Relaxed structures: R-3m KBiS2(11-20) on R3m GeTe(11-20)

1 cell of KBiS2(11-20) on 2 of GeTe(11-20), with [1-100] along [1-100]; the film is strained by +1.7% and −2.5% in the plane and +0.5% along its normal. The learned potential PET-MAD placed the film on the substrate, for up to three pairs of terminations. DFT then relaxed up to 6 Å on each side of the interface, with the rest of the substrate held and the rest of the film rigid, and the same atoms of each slab alone.

The interface (9 Bi, 22 Ge, 9 K, 18 S and 22 Te atoms), relaxed in r2SCAN+rVV10:
80
Lattice="-4.0385 6.0019 0 -4.6005 -6.0019 0 0 0 53.76" pbc="T T F"
Te -4.815 -3.241 6.912
Te -4.534 2.761 6.912
Ge -4.619 0.068 7.182
Ge -0.3 0.068 7.182
Ge -2.521 -3.065 8.793
Ge -2.24 2.937 8.793
Te -6.836 -0.219 8.986
Te -2.517 -0.219 8.986
Te -4.778 -3.207 11.179
Te -4.497 2.795 11.179
Ge -4.406 0.078 11.258
Ge -0.087 0.078 11.258
Ge -2.319 -3.014 13.242
Te -6.787 -0.207 13.242
Te -2.467 -0.207 13.242
Ge -2.038 2.988 13.242
Te -4.768 -3.208 15.331
Ge -4.338 -0.013 15.331
Ge -0.019 -0.013 15.331
Te -4.487 2.794 15.331
Ge -2.319 -3.014 17.419
Te -6.787 -0.207 17.419
Te -2.467 -0.207 17.419
Ge -2.038 2.988 17.419
Te -4.768 -3.208 19.507
Ge -4.338 -0.013 19.507
Ge -0.019 -0.013 19.507
Te -4.487 2.794 19.507
Ge -2.319 -3.014 21.596
Te -6.787 -0.207 21.596
Te -2.467 -0.207 21.596
Ge -2.038 2.988 21.596
Te -4.756 -3.192 23.676
Ge -8.632 -0.009 23.732
Ge -4.358 -0.032 23.688
Te -4.481 2.806 23.651
Ge -2.389 -3.043 25.645
Te -6.789 -0.172 25.845
Te -2.449 -0.196 25.766
Ge -2.163 2.983 25.763
Te -4.501 2.798 27.718
Te -4.845 -3.219 27.761
Ge -4.171 0.019 27.942
Ge -0.086 -0.072 27.969
S -2.512 0.069 29.794
S -7.213 -0.26 29.924
Bi -2.362 2.84 29.978
K -2.687 -3.104 30.208
Bi -0.392 -0.171 32.038
K -4.78 -0.111 31.956
S -5.122 -3.287 32.095
S -4.404 3.027 32.146
S -7.181 -0.206 34.031
S -2.442 0.059 34.138
Bi -2.484 2.838 34.116
K -2.769 -3.075 34.164
S -5.128 -3.232 36.198
K -4.787 -0.086 36.197
Bi -0.465 -0.089 36.197
S -4.443 3.06 36.196
K -2.768 -3.087 38.261
S -7.147 -0.231 38.262
S -2.424 0.059 38.261
Bi -2.484 2.912 38.262
S -5.128 -3.232 40.327
K -4.787 -0.086 40.326
Bi -0.465 -0.089 40.326
S -4.443 3.06 40.325
Bi -2.482 2.904 42.246
S -7.133 -0.253 42.307
S -2.441 0.086 42.299
K -2.764 -3.088 42.446
K -4.785 -0.09 44.447
S -5.131 -3.2 44.57
S -4.434 3.019 44.579
Bi -0.44 -0.09 44.713
Bi -2.479 2.886 46.264
S -7.144 -0.264 46.464
S -2.417 0.113 46.466
K -2.762 -3.083 46.779

The strained slab of R-3m KBiS2(11-20) alone (9 Bi, 9 K and 18 S atoms), relaxed in r2SCAN+rVV10:
36
Lattice="-4.0385 6.0019 0 -4.6005 -6.0019 0 0 0 30.24" pbc="T T F"
K -2.739 -3.038 6.598
S -7.112 -0.186 6.936
S -2.4 0.165 6.923
Bi -2.433 2.828 7.121
Bi -0.339 -0.069 8.686
S -5.09 -3.18 8.823
S -4.4 3.036 8.788
K -4.765 -0.064 8.933
K -2.735 -3.032 10.926
S -7.136 -0.193 11.053
S -2.436 0.145 11.094
Bi -2.465 2.91 11.134
S -5.117 -3.188 13.052
K -4.776 -0.043 13.051
Bi -0.453 -0.045 13.052
S -4.432 3.103 13.051
K -2.756 -3.044 15.116
S -7.136 -0.187 15.117
S -2.413 0.102 15.115
Bi -2.473 2.956 15.116
S -5.117 -3.188 17.181
K -4.776 -0.043 17.18
Bi -0.453 -0.045 17.181
S -4.432 3.103 17.18
Bi -2.471 2.948 19.101
S -7.122 -0.21 19.162
S -2.43 0.13 19.154
K -2.752 -3.044 19.301
K -4.773 -0.046 21.301
S -5.119 -3.156 21.425
S -4.423 3.063 21.433
Bi -0.428 -0.047 21.568
Bi -2.468 2.929 23.118
S -7.133 -0.22 23.319
S -2.406 0.157 23.32
K -2.75 -3.04 23.633
